Relaxed structures: I4/m Nb5Te4(100) on P63/mmc WSe2(0001)

3 cells of Nb5Te4(100) on 12 of WSe2(0001), with [010] along [1-210]; the film is strained by +3.4% and −4.2% in the plane and +1.4% along its normal. The learned potential PET-MAD placed the film on the substrate, for up to three pairs of terminations. DFT then relaxed up to 6 Å on each side of the interface, with the rest of the substrate held and the rest of the film rigid, and the same atoms of each slab alone.

The interface (45 Nb, 96 Se, 36 Te and 48 W atoms), relaxed in r2SCAN+rVV10:
225
Lattice="-4.949 -8.5719 0 9.8979 -5.7146 0 0 0 57.6" pbc="T T F"
Se 1.656 -10.484 7.185
Se 4.955 -10.484 7.185
Se -3.293 -7.626 7.185
Se 0.006 -7.626 7.185
Se 3.306 -7.626 7.185
Se 6.605 -7.626 7.185
Se -1.643 -4.769 7.185
Se 1.656 -4.769 7.185
Se 4.955 -4.769 7.185
Se 8.255 -4.769 7.185
Se 0.006 -1.912 7.185
Se 3.306 -1.912 7.185
W 4.953 -12.388 8.849
W 0.004 -9.531 8.849
W 3.303 -9.531 8.849
W 6.602 -9.531 8.849
W -1.646 -6.674 8.849
W 1.653 -6.674 8.849
W 4.953 -6.674 8.849
W 8.252 -6.674 8.849
W 0.004 -3.817 8.849
W 3.303 -3.817 8.849
W 6.602 -3.817 8.849
W 1.653 -0.959 8.849
Se 1.653 -10.484 10.509
Se 4.953 -10.484 10.509
Se -3.296 -7.627 10.509
Se 0.004 -7.627 10.509
Se 3.303 -7.627 10.509
Se 6.603 -7.627 10.509
Se -1.646 -4.769 10.509
Se 1.653 -4.769 10.509
Se 4.953 -4.769 10.509
Se 8.252 -4.769 10.509
Se 0.004 -1.912 10.509
Se 3.303 -1.912 10.509
Se 4.949 -12.382 13.825
Se 0 -9.524 13.825
Se 3.299 -9.524 13.825
Se 6.599 -9.524 13.825
Se -1.65 -6.667 13.825
Se 1.65 -6.667 13.825
Se 4.949 -6.667 13.825
Se 8.248 -6.667 13.825
Se 0 -3.81 13.825
Se 3.299 -3.81 13.825
Se 6.599 -3.81 13.825
Se 1.65 -0.952 13.825
W 1.65 -10.477 15.491
W 4.949 -10.477 15.491
W -3.299 -7.619 15.491
W 0 -7.619 15.491
W 3.299 -7.619 15.491
W 6.599 -7.619 15.491
W -1.65 -4.762 15.491
W 1.65 -4.762 15.491
W 4.949 -4.762 15.491
W 8.248 -4.762 15.491
W 0 -1.905 15.491
W 3.299 -1.905 15.491
Se 4.949 -12.382 17.158
Se 0 -9.524 17.158
Se 3.299 -9.524 17.158
Se 6.599 -9.524 17.158
Se -1.65 -6.667 17.158
Se 1.65 -6.667 17.158
Se 4.949 -6.667 17.158
Se 8.248 -6.667 17.158
Se 0 -3.81 17.158
Se 3.299 -3.81 17.158
Se 6.599 -3.81 17.158
Se 1.65 -0.952 17.158
Se 1.65 -10.477 20.367
Se 4.949 -10.477 20.367
Se -3.299 -7.619 20.367
Se 0 -7.619 20.367
Se 3.299 -7.619 20.367
Se 6.599 -7.619 20.367
Se -1.65 -4.762 20.367
Se 1.65 -4.762 20.367
Se 4.949 -4.762 20.367
Se 8.248 -4.762 20.367
Se 0 -1.905 20.367
Se 3.299 -1.905 20.367
W 4.949 -12.382 22.033
W 0 -9.524 22.033
W 3.299 -9.524 22.033
W 6.599 -9.524 22.033
W -1.65 -6.667 22.033
W 1.65 -6.667 22.033
W 4.949 -6.667 22.033
W 8.248 -6.667 22.033
W 0 -3.81 22.033
W 3.299 -3.81 22.033
W 6.599 -3.81 22.033
W 1.65 -0.952 22.033
Se 1.65 -10.477 23.699
Se 4.949 -10.477 23.699
Se -3.299 -7.619 23.699
Se 0 -7.619 23.699
Se 3.299 -7.619 23.699
Se 6.599 -7.619 23.699
Se -1.65 -4.762 23.699
Se 1.65 -4.762 23.699
Se 4.949 -4.762 23.699
Se 8.248 -4.762 23.699
Se 0 -1.905 23.699
Se 3.299 -1.905 23.699
Se 4.937 -12.384 26.95
Se 6.596 -9.514 26.95
Se -1.654 -6.667 26.943
Se -0.002 -3.802 26.949
Se 1.641 -0.955 26.95
Se -0.002 -9.527 26.954
Se 3.295 -9.522 26.961
Se 1.651 -6.666 26.955
Se 4.943 -6.663 26.969
Se 8.239 -6.661 26.964
Se 3.302 -3.811 26.958
Se 6.591 -3.808 26.969
W 1.645 -10.475 28.631
W 4.956 -10.481 28.613
W -3.309 -7.621 28.609
W -0.004 -7.619 28.613
W 3.295 -7.618 28.632
W 6.593 -7.617 28.63
W -1.651 -4.757 28.609
W 1.644 -4.754 28.616
W 4.943 -4.76 28.638
W 8.243 -4.758 28.631
W -0.006 -1.902 28.623
W 3.29 -1.904 28.617
Se 1.646 -12.376 30.304
Se 4.953 -12.381 30.288
Se -3.304 -9.519 30.287
Se -0.018 -9.521 30.283
Se 3.316 -9.537 30.277
Se 6.605 -9.528 30.283
Se -1.66 -6.666 30.258
Se 1.636 -6.651 30.28
Se 4.942 -6.669 30.307
Se 8.245 -6.665 30.296
Se -0.007 -3.809 30.286
Se 3.287 -3.803 30.293
Te 1.871 -8.647 33.312
Te 5.229 -10.374 33.773
Te -1.29 -6.589 33.802
Nb 4.157 -7.872 34.861
Nb 1.415 -6.285 34.87
Nb -2.102 -4.089 35.012
Nb 2.911 -10.118 35.496
Nb 0.087 -8.487 35.507
Nb -3.346 -6.255 35.806
Te 6.906 -7.244 35.864
Te 0.572 -3.592 35.86
Te 3.828 -5.273 35.964
Nb 5.372 -9.604 36.704
Nb -0.7 -6.097 36.71
Nb 2.348 -7.837 36.886
Te 4.099 -12.216 37.24
Te -2.324 -8.504 37.24
Te 0.853 -10.426 37.352
Nb -1.812 -3.605 37.592
Nb 4.794 -7.108 37.941
Nb 1.755 -5.354 37.941
Nb -3.211 -6.031 38.528
Nb 3.321 -9.841 38.706
Nb 0.128 -7.996 38.704
Te 6.177 -5.026 39.038
Te 2.863 -3.113 39.037
Te -0.48 -1.299 38.977
Te 5.941 -9.189 39.557
Te -0.622 -5.4 39.557
Te 2.652 -7.311 39.787
Nb 3.773 -12.994 40.037
Nb 0.474 -11.089 40.037
Nb -2.826 -9.184 40.037
Nb 7.226 -6.986 40.811
Nb 3.926 -5.081 40.811
Nb 0.627 -3.177 40.811
Te 2.977 -10.576 41.352
Te -0.322 -8.672 41.352
Te -3.622 -6.767 41.352
Nb 6.471 -4.508 41.973
Nb 3.172 -2.603 41.973
Nb -0.127 -0.698 41.973
Te 5.023 -7.02 42.594
Te 1.723 -5.115 42.594
Te -1.576 -3.21 42.594
Nb 4.074 -12.511 43.137
Nb 0.775 -10.606 43.137
Nb -2.524 -8.701 43.137
Nb 7.524 -6.503 43.909
Nb 4.225 -4.598 43.909
Nb 0.926 -2.693 43.909
Te 5.34 -10.254 44.262
Te 2.041 -8.349 44.262
Te -1.258 -6.444 44.262
Te 6.78 -3.993 44.928
Te 3.48 -2.088 44.928
Te 0.181 -0.183 44.928
Nb 4.612 -7.712 45.286
Nb 1.313 -5.807 45.286
Nb -1.987 -3.902 45.286
Nb 3.088 -10.354 46.042
Nb -0.212 -8.449 46.042
Nb -3.511 -6.544 46.042
Te 7.103 -7.211 46.684
Te 3.803 -5.306 46.684
Te 0.504 -3.402 46.684
Nb 5.64 -9.742 47.115
Nb 2.34 -7.837 47.115
Nb -0.959 -5.933 47.115
Te 4.224 -12.194 47.955
Te 0.925 -10.289 47.955
Te -2.375 -8.384 47.955
Nb 4.794 -7.4 48.41
Nb 1.495 -5.495 48.41
Nb -1.804 -3.59 48.41
Nb 3.537 -9.571 48.992
Nb 0.237 -7.666 48.992
Nb -3.062 -5.761 48.992
Te 6.029 -9.078 50.453
Te 2.73 -7.173 50.453
Te -0.57 -5.268 50.453

The strained slab of I4/m Nb5Te4(100) alone (45 Nb and 36 Te atoms), relaxed in r2SCAN+rVV10:
81
Lattice="-4.949 -8.5719 0 9.8979 -5.7146 0 0 0 30.24" pbc="T T F"
Te 5.213 -10.507 6.523
Te 2.012 -8.499 7.051
Te -1.343 -6.557 7.051
Nb 7.464 -9.783 8.158
Nb 4.713 -8.195 8.159
Nb 1.212 -6.014 8.318
Nb 6.214 -12.011 8.75
Nb 3.411 -10.392 8.751
Nb -0.04 -8.174 9.078
Te 3.877 -5.51 9.18
Te 0.31 -3.453 9.175
Te 7.125 -7.194 9.281
Nb 2.597 -8.02 9.989
Nb -1.224 -5.814 9.989
Nb 5.647 -9.756 10.172
Te 0.979 -10.429 10.508
Te -2.501 -8.421 10.507
Te 4.154 -12.342 10.615
Nb 1.49 -5.523 10.898
Nb 5.047 -7.279 11.242
Nb -1.805 -3.323 11.24
Nb 0.08 -7.966 11.811
Nb 3.421 -9.923 11.981
Nb -3.281 -6.055 11.982
Te 6.16 -5.036 12.32
Te 2.818 -3.22 12.261
Te -0.425 -1.234 12.32
Te 2.667 -7.332 12.847
Te -0.663 -5.409 12.848
Te 5.944 -9.244 13.077
Nb 3.768 -13.016 13.314
Nb 0.468 -11.111 13.314
Nb -2.831 -9.206 13.314
Nb 7.22 -7.008 14.088
Nb 3.921 -5.104 14.088
Nb 0.621 -3.199 14.088
Te 2.972 -10.599 14.629
Te -0.328 -8.694 14.629
Te -3.627 -6.789 14.629
Nb 6.466 -4.53 15.251
Nb 3.167 -2.625 15.251
Nb -0.133 -0.72 15.251
Te 5.017 -7.042 15.871
Te 1.718 -5.137 15.871
Te -1.581 -3.232 15.871
Nb 4.069 -12.533 16.415
Nb 0.77 -10.628 16.415
Nb -2.53 -8.723 16.415
Nb 7.519 -6.525 17.186
Nb 4.22 -4.62 17.186
Nb 0.92 -2.715 17.186
Te 5.335 -10.276 17.539
Te 2.036 -8.371 17.539
Te -1.264 -6.466 17.539
Te 6.774 -4.015 18.206
Te 3.475 -2.11 18.206
Te 0.175 -0.205 18.206
Nb 4.607 -7.734 18.564
Nb 1.307 -5.829 18.564
Nb -1.992 -3.925 18.564
Nb 3.082 -10.376 19.32
Nb -0.217 -8.471 19.32
Nb -3.516 -6.566 19.32
Te 7.097 -7.234 19.961
Te 3.798 -5.329 19.961
Te 0.499 -3.424 19.961
Nb 5.634 -9.764 20.393
Nb 2.335 -7.86 20.393
Nb -0.964 -5.955 20.393
Te 4.218 -12.216 21.232
Te 0.919 -10.311 21.232
Te -2.38 -8.407 21.232
Nb 4.789 -7.422 21.688
Nb 1.49 -5.517 21.688
Nb -1.81 -3.613 21.688
Nb 3.531 -9.593 22.27
Nb 0.232 -7.689 22.27
Nb -3.067 -5.784 22.27
Te 6.024 -9.1 23.73
Te 2.724 -7.195 23.73
Te -0.575 -5.29 23.73
